Relaxed structures: BiCd on amorphous SiO2

The learned potential PET-MAD made the oxide and the electrode by melting and quenching. DFT then relaxed the atoms toward forces of 0.1 eV/Å.

A periodic stack of oxide and electrode (Bi22Cd21O68Si34), relaxed in r2SCAN:
145
Lattice="10.5 0 0 0 10.5 0 0 0 26.6309" pbc="T T T"
Si 5.211 1.52 0.007
Si 2.063 7.739 0.11
O 1.589 6.189 0.239
O 6.341 8.146 0.168
O 3.803 2.232 0.303
Si 4.869 8.881 0.324
O 8.829 9.261 0.329
O 8.117 3.607 0.554
Si 7.724 8.337 1.038
Si 2.597 2.995 1.053
O 6.283 1.795 1.179
O 1.66 8.701 1.357
O 8.509 6.989 1.562
Si 7.627 2.518 1.726
O 1.627 1.999 1.869
O 4.527 9.028 1.89
O 8.727 1.363 2.097
O 3.232 4.067 2.104
O 7.194 9.06 2.375
Si 1.405 9.278 2.876
O 10.327 9.782 2.874
Si 5.688 9.182 2.963
Si 8.809 6.61 3.108
O 7.23 3.185 3.167
O 2.185 0.108 3.448
Si 9.403 0.557 3.368
Si 1.564 1.635 3.447
O 9.994 5.523 3.569
O 5.669 0.122 3.666
Si 3.36 4.04 3.729
O 7.429 6.133 3.82
O 2.005 8.061 3.791
O 0.033 1.567 4
O 5.429 7.965 3.964
O 2.368 2.822 4.232
O 4.844 3.614 4.185
O 9.465 7.722 4.168
O 3.053 5.547 4.275
O 8.237 0.171 4.468
Si 6.36 3.211 4.555
Si 2.555 6.982 4.878
Si 6.661 0.273 4.95
Si 10.154 6.443 4.981
O 6.423 1.808 5.405
Si 7.413 5.843 5.437
O 6.935 4.314 5.597
O 1.123 6.592 5.636
Si 5.38 8.038 5.567
O 3.768 7.643 5.815
O 6.088 9.527 5.925
O 8.957 5.982 6.013
O 6.361 6.873 6.149
Bi 2.828 0.506 7.495
Bi 0.055 9.9 7.8
Bi 2.446 3.432 7.962
Bi 10.018 3.82 8.761
Bi 0.495 6.969 8.981
Cd 9.436 1.165 9.874
Bi 6.333 1.687 10.007
Bi 4.1 10.08 10.132
Cd 4.028 3.619 10.389
Cd 3.006 6.957 10.438
Cd 0.716 9.468 10.748
Bi 8.73 7.405 11.037
Cd 1.133 3.214 11.083
Bi 5.76 6.3 11.131
Cd 8.815 4.541 11.512
Bi 2.455 0.869 12.339
Cd 6.198 3.518 12.43
Cd 8.924 9.991 12.483
Bi 6.079 0.341 12.891
Bi 2.659 5 12.912
Bi 9.14 2.322 13.37
Cd 10.325 6.184 13.429
Bi 1.784 8.451 13.64
Bi 4.949 7.923 13.711
Cd 3.99 2.656 14.335
Cd 5.827 5.182 14.624
Bi 8.01 7.707 14.806
Cd 0.894 3.824 14.945
Cd 10.13 10 15.163
Cd 8.727 4.834 15.433
Cd 7.117 2.251 15.575
Cd 5.002 0.366 16.073
Bi 2.853 9.033 16.593
Bi 2.334 2.117 16.928
Cd 9.882 1.637 17.01
Cd 4.532 6.699 16.983
Cd 7.672 10.408 16.968
Bi 5.156 3.852 17.297
Bi 1.979 5.275 17.356
Bi 7.18 7.715 17.752
Cd 0.139 9.158 17.929
Cd 9.858 6.462 18.036
Bi 8.341 3.887 18.115
O 3.15 9.944 20.378
O 3.153 2.305 20.563
O 4.451 4.793 20.591
O 7.664 0.66 20.672
O 4.807 7.547 20.721
O 9.77 9.364 20.837
O 5.621 2.507 21.134
Si 4.331 9.071 21.131
Si 2.772 0.851 21.179
O 5.434 10.279 21.194
O 1.163 0.796 21.327
Si 4.214 3.326 21.286
Si 6.328 1.116 21.501
Si 4.727 6.105 21.545
Si 8.42 10.015 21.542
Si 0.198 10.18 21.954
O 7.367 8.962 22.207
O 6.036 5.654 22.476
O 3.528 0.845 22.649
O 3.451 6.168 22.563
O 3.771 8.799 22.634
O 9.36 0.306 22.662
O 3.681 3.624 22.812
O 6.889 1.351 23.019
O 0.986 9.261 23.011
Si 3.928 10.076 23.61
Si 3.391 4.988 23.687
Si 6.763 8.857 23.736
O 5.514 9.913 24.036
Si 6.105 5.859 24.134
O 6.103 7.468 24.151
Si 7.234 1.853 24.516
O 8.235 3.124 24.528
O 1.973 5.042 24.47
O 8.148 8.99 24.55
Si 1.244 9.512 24.593
O 4.689 5.232 24.674
O 2.753 10.137 24.743
O 7.336 5.367 25.108
O 10.487 10.349 25.201
O 5.81 2.136 25.254
O 1.252 8.131 25.395
O 8.015 0.822 25.494
Si 8.93 10.007 25.529
Si 8.44 4.26 25.68
O 9.977 4.865 25.666
Si 1.115 4.974 25.872
O 3.661 7.957 26.392
O 4.961 10.424 26.476
O 1.622 3.633 26.585

A periodic stack of oxide and electrode (Bi22Cd21O68Si34), relaxed in r2SCAN:
145
Lattice="10.5 0 0 0 10.5 0 0 0 27.5003" pbc="T T T"
O 1.55 6.434 0.021
O 3.727 0.498 0.179
O 2.772 4.119 0.698
O 5.364 9.047 0.958
O 10.132 8.064 1.138
Si 6.764 8.265 1.093
Si 0.624 6.798 1.314
O 7.913 9.348 1.412
Si 4.332 10.197 1.417
O 10.305 5.408 1.52
O 10.131 0.114 1.977
O 1.778 1.856 1.961
Si 2.522 3.318 2.109
Si 9.381 9.182 2.061
O 3.071 9.397 2.053
O 5.068 0.814 2.336
O 6.622 7.133 2.279
O 9.975 2.82 2.441
Si 0.333 1.427 2.624
O 1.533 7.259 2.592
Si 10.452 4.35 2.745
O 3.897 3.067 2.914
O 1.553 4.229 3.044
O 4.061 7.071 2.96
Si 2.819 8.125 3.02
Si 5.544 7.467 3.439
Si 4.648 1.782 3.555
O 9.144 8.639 3.58
O 5.656 9.109 3.73
O 9.689 5.121 3.908
O 0.589 0.945 4.17
O 5.9 2.396 4.396
O 3.719 0.896 4.544
O 2.713 8.792 4.496
O 8.634 2.433 4.663
O 7.336 4.685 5.018
O 5.805 7.156 5.037
Si 7.167 3.042 5.119
Si 8.912 8.507 5.184
Si 8.856 5.306 5.263
Si 5.921 8.799 5.334
Si 3.288 10.058 5.355
O 8.923 6.912 5.607
Si 0.464 0.348 5.674
O 7.465 9.117 5.72
O 10.069 9.476 5.818
O 4.669 9.509 6.117
O 1.976 0.015 6.227
Si 9.149 2.663 6.249
O 9.587 4.264 6.327
O 10.258 1.531 6.574
O 7.53 2.625 6.707
Bi 4.903 1.83 8.396
Bi 0.829 6.283 9.03
Cd 0.253 9.05 9.014
Bi 9.56 3.49 9.523
Bi 5.798 7.192 9.661
Cd 8.345 0.036 9.827
Bi 0.657 1.146 10.283
Bi 5.538 10.201 10.426
Cd 3.21 2.677 10.503
Bi 6.459 3.115 10.541
Cd 2.969 7.687 10.774
Cd 9.196 6.993 10.868
Cd 1.114 4.63 11.491
Cd 4.602 5.214 11.495
Cd 6.88 7.395 12.39
Cd 9.773 2.703 12.593
Cd 7.633 0.912 12.725
Bi 2.212 9.385 13.241
Bi 2.266 2.13 13.361
Bi 9.354 9.096 13.443
Bi 9.216 5.521 13.555
Bi 2.446 6.071 13.625
Bi 5.438 9.355 13.957
Bi 5.787 5.342 14.24
Bi 5.349 2.086 14.281
Cd 8.125 3.078 14.818
Cd 10.25 1.066 14.926
Cd 0.15 7.133 15.474
Cd 2.906 4.025 15.582
Cd 2.886 8.989 16.048
Cd 7.7 9.647 15.998
Cd 5.54 7.417 16.238
Bi 5.471 1.799 17.377
Bi 8.65 1.92 17.529
Cd 10.207 9.976 17.798
Cd 8.802 4.882 17.919
Bi 2.576 0.691 18.009
Bi 3.31 3.853 18.35
Bi 0.215 7.18 18.317
Cd 6.056 5.266 18.369
Bi 3.413 7.21 18.389
Bi 7.432 8.003 18.469
Cd 4.945 9.65 19.007
O 0.341 3.413 20.306
O 2.547 2.318 21.335
O 6.165 5.865 21.274
O 5.04 1.103 21.356
Si 0.942 2.337 21.435
O 8.656 4.515 21.401
O 0.385 0.813 21.477
Si 10.267 4.38 21.533
O 0.169 8.54 21.538
Si 4.029 2.315 21.918
O 4.738 3.744 21.879
O 0.351 5.871 21.863
Si 7.637 5.626 22.006
O 8.504 6.981 22.146
Si 10.112 7.236 22.349
Si 0.323 9.957 22.362
Si 5.405 5.058 22.525
O 0.362 3.313 22.643
Si 5.044 0.443 22.875
O 4.309 9.506 22.966
O 6.862 4.937 23.31
O 1.676 9.831 23.254
O 9.464 9.96 23.284
O 4.022 1.642 23.417
O 4.286 5.74 23.439
O 6.429 0.505 23.697
O 10.279 7.615 23.949
Si 3.02 9.288 23.966
O 2.918 7.729 24.382
Si 9.34 8.852 24.494
O 7.9 8.151 24.734
O 0.088 1.771 24.774
Si 3.973 6.567 24.802
O 5.371 7.269 25.245
Si 6.531 0.657 25.329
O 3.347 10.134 25.29
O 8.007 1.229 25.716
Si 9.613 0.926 25.83
O 5.243 1.512 25.838
Si 6.64 8.125 25.754
O 9.772 9.783 25.774
O 3.34 5.554 25.91
O 2.534 2.019 25.979
Si 0.977 2.449 26.015
O 6.285 9.689 25.957
Si 3.726 0.946 26.151
O 1.075 4.068 26.219
Si 2.189 5.036 26.96
O 10.443 1.652 27.081
O 7.072 7.521 27.192

A periodic stack of oxide and electrode (Bi22Cd21O68Si34), relaxed in r2SCAN:
145
Lattice="10.5 0 0 0 10.5 0 0 0 27.8058" pbc="T T T"
Si 3.002 6.136 0.234
Si 1.578 10.361 0.426
O 0.63 2.914 0.64
Si 0.323 7.441 0.675
O 0.973 8.911 0.734
O 1.485 6.309 0.809
O 6.558 9.206 1.126
O 3.882 5.274 1.316
Si 3.999 3.637 1.422
O 1.587 0.761 1.774
O 9.66 7.417 1.783
Si 1.278 2.343 2.034
O 5.302 3.033 2.169
O 2.686 3.122 2.227
O 7.163 1.062 2.449
Si 6.859 9.939 2.52
Si 6.341 2.293 3.176
O 8.135 9.127 3.197
O 5.366 9.857 3.198
O 0.261 2.528 3.287
Si 9.274 7.932 3.257
O 7.204 3.476 3.868
O 8.732 6.627 4.043
O 0.214 8.275 3.989
Si 4.641 0.254 4.341
O 3.145 0.961 4.364
O 5.614 1.551 4.441
Si 10.445 2.981 4.834
O 10.48 4.619 4.822
O 4.564 5.564 5.208
Si 9.437 5.806 5.258
O 2.206 6.644 5.321
Si 0.967 7.723 5.341
O 8.948 2.646 5.483
Si 7.593 3.65 5.452
O 4.498 9.653 5.511
O 1.137 2.246 5.691
Si 2.669 1.688 5.781
O 1.653 9.062 5.94
O 3.649 2.956 6.049
O 8.189 5.073 5.962
O 10.276 6.909 6.123
Si 4.628 4.244 6.24
Si 3.551 6.429 6.247
O 6.16 3.631 6.285
Si 3.175 9.4 6.428
O 2.89 0.483 6.918
O 3.689 7.906 7.003
O 3.815 5.208 7.368
Bi 7.467 0.401 8.98
Bi 0.11 0.239 9.08
Bi 7.328 6.594 9.163
Bi 10.474 3.335 9.524
Bi 1.067 6.934 9.565
Cd 5.421 8.691 9.668
Cd 4.591 2.073 9.816
Bi 7.155 3.42 9.766
Cd 8.278 8.849 10.869
Cd 2.028 1.885 10.971
Cd 9.359 6.03 11.235
Cd 3.765 10.187 11.302
Cd 1.95 4.811 11.41
Cd 3.503 7.282 11.389
Bi 0.73 9.218 11.627
Cd 7.031 1.195 11.871
Cd 6.169 6.191 11.948
Cd 9.385 3.02 12.288
Bi 5.25 3.691 13.584
Bi 5.221 0.149 13.917
Bi 7.922 8.048 13.87
Bi 9.326 0.525 13.962
Cd 4.77 7.722 13.968
Bi 2.072 3.594 14.068
Bi 9.657 5.372 14.092
Bi 2.101 0.434 14.413
Bi 1.624 7.552 14.645
Cd 6.782 5.231 15.543
Cd 3.731 5.596 15.593
Cd 6.675 2.12 15.703
Cd 6.529 7.977 16.487
Cd 9.433 3.968 16.829
Cd 3.892 8.93 17.044
Bi 9.627 1.038 17.068
Bi 2.309 0.865 17.525
Cd 4.323 2.927 17.743
Bi 1.657 4.803 17.75
Bi 1.246 7.851 17.727
Bi 6.397 0.117 17.848
Cd 8.945 8.778 17.849
Bi 7.952 5.955 18.296
Bi 4.643 5.846 18.378
Cd 7.038 3.068 18.497
O 8.11 2.226 20.707
O 0.018 3.393 20.996
O 0.117 0.714 21.165
Si 9.678 2.041 21.336
O 0.66 8.503 21.43
O 1.245 5.755 21.706
O 6.498 0.768 22.216
Si 0.427 4.412 22.188
Si 0.396 9.941 22.185
Si 7.453 2.085 22.257
Si 1.23 7.265 22.352
O 9.004 2.031 22.834
O 2.7 7.724 22.882
O 9.608 4.973 22.982
O 9.504 9.833 22.998
O 1.728 10.13 23.145
O 6.647 3.148 23.206
O 4.436 9.709 23.209
O 1.204 3.47 23.281
Si 5.795 0.032 23.505
O 0.228 7.221 23.634
Si 2.965 9.147 23.645
O 7.017 9.593 24.056
Si 9.987 5.921 24.254
Si 8.609 9.914 24.328
O 5.384 1.254 24.509
Si 5.989 2.767 24.668
Si 1.094 3.617 24.904
O 8.689 0.85 25.047
O 0.616 5.153 25.14
O 8.685 6.336 25.106
O 4.914 3.849 25.187
O 2.945 8.909 25.259
O 9.239 8.884 25.373
O 2.497 3.13 25.509
O 0.031 2.751 25.743
O 7.059 2.68 25.876
Si 8.822 7.561 26.167
Si 3.707 3.853 26.271
Si 7.928 1.412 26.356
O 5.214 9.104 26.53
O 3.173 5.332 26.637
Si 3.641 8.931 26.733
O 7.128 0.165 26.947
O 7.458 7.894 26.938
O 0.672 0.626 27.135
O 10.065 7.168 27.096
Si 10.478 2.086 27.211
Si 6.596 9.21 27.333
O 8.908 1.919 27.523
O 3.053 10.166 27.601
O 4.057 3.106 27.676
O 3.489 7.618 27.664

A periodic stack of oxide and electrode (Bi22Cd21O68Si34), relaxed in r2SCAN:
145
Lattice="10.5 0 0 0 10.5 0 0 0 26.8153" pbc="T T T"
Si 7.498 3.597 0.198
O 6.222 4.591 0.156
Si 4.687 5.019 0.462
O 2.828 1.648 0.704
O 0.27 2.414 0.66
O 8.867 4.331 0.652
O 8.789 9.146 1.037
O 0.87 4.93 1.238
O 7.277 2.394 1.271
Si 10.222 3.786 1.343
O 4.553 6.413 1.284
Si 3.54 7.674 1.293
O 4.056 3.882 1.413
Si 3.67 2.391 1.859
O 2.101 7.208 1.868
O 9.937 6.985 1.977
O 5.009 1.519 2.087
Si 0.861 6.242 2.2
O 4.153 8.848 2.215
Si 9.268 8.392 2.387
Si 6.497 1.903 2.606
O 9.929 3.594 2.935
O 2.692 2.524 3.138
O 7.933 8.295 3.295
O 10.417 9.121 3.265
O 7.34 0.723 3.383
O 6.283 3.066 3.736
O 0.861 5.682 3.735
O 7.178 5.782 3.707
Si 4.422 9.023 3.783
O 0.562 1.012 3.851
O 4.845 0.028 4.22
Si 0.02 4.38 4.24
Si 7.007 7.349 4.195
Si 1.718 2.051 4.323
O 5.514 7.929 4.259
Si 0.059 10.124 4.523
O 3.017 8.89 4.583
Si 7.769 0.549 4.973
O 1.02 3.351 4.998
O 9.291 4.832 5.196
Si 7.783 5.404 5.207
O 9.114 10.25 5.194
O 2.601 1.174 5.348
Si 6.507 2.922 5.345
O 7.877 2.065 5.547
O 7.622 6.971 5.699
Si 2.62 10.063 5.659
Si 5.147 0.412 5.791
O 1.036 9.699 5.772
O 6.654 10.306 5.921
O 5.284 2.034 5.978
O 6.769 4.384 5.968
O 3.967 10.141 6.642
Bi 10.341 1.33 8.819
Bi 4.059 6.328 8.912
Cd 6.803 7.21 9.545
Cd 2.172 9.91 9.468
Cd 7.451 1.159 9.592
Bi 4.299 3.231 9.583
Bi 5.15 9.843 9.809
Bi 7.413 4.159 9.931
Bi 0.157 4.488 9.851
Bi 9.487 8.246 9.99
Cd 1.683 7.219 10.287
Cd 1.81 2.339 11.003
Cd 10.05 0.412 11.459
Bi 4.948 5.427 11.653
Cd 4.377 1.143 12.082
Cd 6.942 2.646 12.509
Cd 9.965 3.624 12.566
Cd 10.103 6.693 12.671
Bi 5.407 8.68 12.752
Cd 8.348 8.969 12.78
Bi 2.255 7.955 13.289
Bi 1.855 0.615 13.669
Bi 8.943 1.214 14.038
Bi 7.881 5.206 13.989
Cd 4.499 3.225 14.076
Cd 5.994 0.576 14.415
Bi 1.654 3.636 14.615
Cd 10.229 8.979 15.058
Cd 7.482 7.954 15.266
Cd 1.259 6.416 15.5
Bi 4.76 6.158 15.621
Cd 3.5 9.572 15.973
Cd 5.658 3.348 16.724
Bi 8.292 4.584 16.945
Cd 8.831 1.436 17.215
Bi 6.052 0.423 17.34
Cd 3.334 1.646 17.251
Bi 0.829 3.173 17.535
Bi 0.815 10.366 17.571
Bi 3.271 7.367 17.924
Bi 6.573 7.157 18.012
Cd 8.712 9.144 17.953
Bi 0.126 6.753 18.074
O 4.916 3.615 19.78
O 2.612 1.849 20.762
O 7.481 2.855 20.763
Si 3.702 3.122 20.835
O 10.307 2.845 20.871
Si 6.052 3.632 21.024
O 2.402 4.149 21.035
O 8.972 0.643 21.274
Si 1.392 2.854 21.345
O 10.396 8.733 21.35
Si 8.859 2.262 21.453
O 6.394 5.142 21.528
O 8.586 6.579 21.654
O 4.887 2.963 22.009
Si 9.706 10.017 22.165
Si 9.565 7.676 22.316
Si 7.351 5.969 22.54
O 1.271 2.614 22.942
O 8.655 2.536 23.031
O 8.73 8.964 22.984
O 0.19 0.212 23.245
O 6.709 7.247 23.294
O 10.424 6.9 23.447
O 2.175 4.847 23.743
O 7.875 4.965 23.685
Si 1.207 3.633 24.177
Si 8.623 3.638 24.215
O 3.311 7.11 24.25
O 5.036 9.102 24.39
O 10.167 4.003 24.531
Si 6.364 8.118 24.614
O 1.109 8.794 24.783
Si 0.45 10.264 24.787
Si 2.696 5.784 24.933
Si 0.367 7.362 24.947
Si 4.18 8.012 25.262
O 7.819 3.068 25.499
O 7.404 8.922 25.508
O 1.406 0.719 25.615
O 1.884 3.162 25.555
O 5.539 7.137 25.638
O 9.566 10.245 25.613
O 1.331 6.299 25.669
O 3.755 5.124 25.949
O 9.574 7.58 25.883
Si 8.817 8.97 26.249
Si 1.569 1.978 26.592
O 3.382 8.332 26.626

A periodic stack of oxide and electrode (Bi22Cd21O68Si34), relaxed in r2SCAN:
145
Lattice="10.5 0 0 0 10.5 0 0 0 27.3565" pbc="T T T"
O 5.156 4.351 0.04
Si 0.191 6.017 0.225
O 0.816 1.736 0.427
Si 10.378 3.078 0.595
O 4.082 7.973 0.658
O 6.849 9.542 0.695
O 0.419 4.561 0.915
O 0.336 9.668 0.924
O 10.22 7.111 1.334
Si 5.061 5.058 1.477
O 6.301 6.17 1.637
O 3.571 5.664 1.693
O 9.294 2.83 1.789
Si 3.406 7.278 1.941
Si 0.435 8.429 1.972
O 5.808 0.743 2.219
O 1.954 7.923 2.221
Si 6.943 10.036 2.2
O 8.428 0.105 2.528
O 5.636 4.24 2.81
O 8.299 4.928 3.102
Si 6.775 5.444 3.05
Si 9.092 3.525 3.242
O 4.272 7.551 3.251
O 6.655 8.831 3.27
O 10.254 8.969 3.361
Si 4.993 1.004 3.567
Si 9.518 10.388 3.725
O 0.209 1.02 3.901
O 3.626 1.827 3.887
O 0.049 3.642 3.985
Si 5.612 7.842 4.072
O 4.585 10.02 4.087
O 8.228 2.579 4.221
O 6.463 6.455 4.272
O 6.05 1.567 4.644
Si 0.401 2.332 4.894
O 8.634 0.102 5.105
Si 3.193 1.675 5.485
Si 8.423 1.673 5.57
O 1.826 2.468 5.611
O 5.022 8.186 5.604
Si 4.457 9.714 5.688
O 3.067 0.08 5.95
O 9.857 2.176 6.138
Si 5.812 1.536 6.25
O 4.386 2.316 6.435
O 5.554 10.477 6.621
O 7.299 1.953 6.73
Cd 6.38 7.246 8.209
Bi 8.158 4.86 8.477
Cd 3.469 6.785 8.694
Bi 1.054 5.137 9.239
Bi 5.131 4.457 9.284
Bi 3.329 9.605 9.503
Bi 6.866 9.778 9.623
Cd 10.073 2.692 10.002
Bi 10.054 10.085 10.002
Cd 5.146 1.593 10.196
Bi 9.36 6.788 10.423
Cd 2.161 1.676 10.593
Cd 6.485 5.63 11.519
Cd 5.257 8.401 11.543
Cd 2.576 5.227 11.737
Cd 1.681 8.627 11.685
Bi 8.119 2.858 12.214
Bi 8.562 10.386 12.748
Bi 4.194 2.805 12.944
Cd 8.65 5.934 13.345
Bi 0.594 3.385 13.47
Bi 4.495 6.489 13.647
Bi 0.837 6.838 13.834
Bi 4.522 10.205 13.776
Bi 0.965 0.198 13.851
Cd 6.391 3.838 14.51
Cd 7.097 6.917 15.439
Cd 2.849 8.421 15.505
Cd 9.797 8.703 15.592
Bi 7.005 9.986 15.605
Cd 3.668 1.685 16.022
Cd 3.911 4.571 16.039
Bi 1.055 3.727 16.583
Bi 8.35 4.254 16.652
Cd 1.221 0.533 16.922
Cd 6.191 2.235 17.088
Cd 5.43 8.102 17.572
Cd 9.111 1.578 17.681
Cd 1.959 6.28 17.68
Bi 5.775 5.309 18.099
Bi 2.74 8.943 18.425
Bi 9.749 9.33 18.521
Bi 6.788 10.279 18.789
O 8.309 4.178 20.169
O 0.252 2.822 20.541
O 0.185 5.553 20.499
Si 9.852 4.158 20.794
O 1.425 0.398 21.5
O 1.442 8.019 21.558
Si 7.708 4.529 21.697
Si 0.865 6.46 21.726
Si 0.521 1.758 21.775
O 7.59 6.141 21.826
O 8.512 8.583 21.872
O 9.527 1.042 21.969
O 2.009 5.407 22.236
O 6.375 3.808 22.254
O 9.188 4.104 22.335
Si 1.307 9.478 22.351
Si 8.997 10.049 22.483
Si 8.583 7.136 22.645
O 10.127 6.655 22.728
O 1.298 2.79 22.868
O 3.808 3.592 23.099
Si 2.257 4.113 23.22
O 10.385 9.534 23.172
O 7.595 10.396 23.19
Si 5.372 3.302 23.457
O 2.361 9.658 23.566
O 5.698 1.716 23.71
O 8.123 6.989 24.187
Si 6.996 0.914 24.266
O 8.202 1.957 24.616
O 2.002 4.858 24.681
O 5.717 4.068 24.828
O 1.465 7.636 24.85
Si 1.926 9.209 25.067
Si 2.19 6.288 25.455
O 6.743 0.057 25.619
O 3.766 6.651 25.63
Si 8.297 6.721 25.769
O 0.886 10.232 25.815
O 5.724 8.256 26.006
O 3.267 9.238 25.957
Si 8.521 2.174 26.184
Si 6.351 4.242 26.299
O 7.209 5.613 26.253
O 9.697 6.106 26.31
Si 4.209 8.01 26.414
O 8.224 8.243 26.352
O 9.696 3.233 26.479
Si 6.928 9.201 26.5
O 9.126 0.765 26.821
O 7.175 2.902 26.758
O 1.665 6.287 26.986
Si 0.188 0.33 27.168

A periodic stack of oxide and electrode (Bi22Cd21O68Si34), relaxed in r2SCAN:
145
Lattice="10.5 0 0 0 10.5 0 0 0 25.4096" pbc="T T T"
Si 6.482 10.316 0.003
Si 6.37 5.079 0.335
O 8.769 2.853 0.527
Si 3.624 6.217 0.483
O 2.751 4.888 0.869
O 5.131 5.891 0.918
O 5.164 10.078 0.921
Si 3.814 0.516 0.964
Si 0.124 7.383 0.99
O 7.747 10.254 0.996
O 0.392 5.788 1.089
O 9.008 7.559 1.062
O 0.704 3.11 1.345
O 3.197 7.528 1.298
O 2.54 10.094 1.32
O 7.564 5.248 1.425
Si 1.342 4.599 1.614
Si 9.712 2.603 1.818
O 3.925 1.672 2.11
Si 8.176 6.594 2.065
Si 2.456 8.696 2.112
O 0.895 8.222 2.166
O 9.57 1.04 2.338
Si 8.075 0.341 2.464
O 7.128 1.618 2.726
O 6.97 7.416 2.752
O 9.226 3.582 3.011
O 1.444 4.644 3.234
O 9.306 6.299 3.177
O 5.433 3.483 3.458
O 3.23 9.015 3.522
Si 4.235 2.314 3.581
O 7.728 9.75 3.642
O 3.224 6.52 3.949
Si 6.535 2.371 4.025
Si 7.083 8.3 4.102
O 2.861 2.728 4.329
O 5.268 1.407 4.536
Si 3.913 7.927 4.53
Si 9.216 3.605 4.63
Si 1.652 3.78 4.595
O 5.525 8.237 4.689
Si 9.439 6.545 4.758
O 7.804 2.799 4.977
O 0.232 3.059 5.017
O 0.501 6.953 5.086
O 8.228 7.621 5.097
Si 2.09 6.49 5.196
O 9.098 5.061 5.352
O 2.046 4.932 5.696
O 2.992 7.708 5.926
Bi 1.682 0.264 7.219
Bi 6.552 3.224 8.116
Cd 4.255 1.38 8.454
Bi 9.682 9.29 8.62
Bi 1.408 2.816 8.914
Cd 7.464 0.62 9.218
Bi 8.91 6.089 9.219
Cd 2.829 8.901 9.151
Bi 1.577 6.123 9.443
Bi 5.224 7.01 9.52
Cd 9.077 3.041 9.675
Cd 0.281 0.749 10.82
Bi 5.38 4.056 10.76
Cd 7.53 8.208 10.848
Bi 5.161 10.285 10.88
Cd 0.409 8.28 11.079
Cd 2.947 1.947 11.222
Bi 2.103 4.806 12.193
Cd 4.271 6.987 12.221
Bi 8.561 5.021 12.253
Bi 8.58 1.65 12.598
Cd 5.404 1.971 12.966
Bi 8.814 8.978 13.303
Bi 2.181 9.125 13.273
Cd 2.528 1.665 13.923
Cd 0.074 6.635 13.91
Cd 0.046 3.25 14.025
Cd 5.998 5.538 13.997
Bi 5.842 8.668 14.294
Cd 2.871 6.567 14.715
Cd 6.98 1.298 15.344
Bi 4.888 3.258 15.652
Cd 0.934 10.072 15.775
Cd 7.857 4.205 15.974
Cd 4.435 0.155 16.152
Cd 9.364 1.79 16.587
Bi 1.605 2.484 16.611
Bi 0.191 5.412 16.617
Bi 6.55 6.961 16.769
Cd 8.07 9.59 16.757
Bi 3.472 6.425 17.446
Bi 10.414 8.232 17.788
Bi 2.795 9.316 18.218
O 7.292 10.114 19.644
O 9.186 1.49 19.917
O 1.565 1.794 20.108
O 6.46 7.27 20.123
O 4.187 2.519 20.347
O 6.743 2.291 20.359
Si 7.723 1.005 20.489
O 1.15 5.684 20.633
Si 6.857 8.787 20.551
Si 0.042 1.858 20.735
O 5.637 4.742 20.78
Si 5.527 3.131 21.043
Si 2.836 2.102 21.123
O 10.369 3.38 21.342
Si 6.265 6.139 21.344
O 5.802 9.49 21.627
Si 1.089 4.401 21.702
O 8.01 8.623 21.733
O 0.112 0.707 21.846
O 2.377 3.447 21.919
Si 1.39 6.717 21.91
O 2.887 7.286 21.874
O 7.706 5.703 21.98
O 7.725 0.639 22.102
O 3.175 0.899 22.16
O 0.437 7.966 22.277
O 5.342 6.913 22.445
Si 7.131 9.698 22.629
O 5.383 2.88 22.662
O 1.119 5.46 22.965
Si 3.963 7.54 23.054
Si 0.075 0.507 23.426
O 7.757 2.875 23.507
Si 8.27 5.78 23.506
O 3.808 9.123 23.503
Si 3.067 0.086 23.563
Si 10.143 8.221 23.672
O 8.938 7.195 23.768
O 9.581 9.76 23.765
O 1.496 10.434 23.898
O 10.214 1.96 24.043
Si 6.249 2.657 24.013
O 9.354 4.645 23.994
O 6.801 9.322 24.159
O 3.59 6.603 24.324
Si 9.092 3.086 24.366
O 6.935 5.745 24.4
O 6.23 1.184 24.622
O 3.602 0.991 24.825
O 0.605 7.942 24.957
O 5.882 3.604 25.282
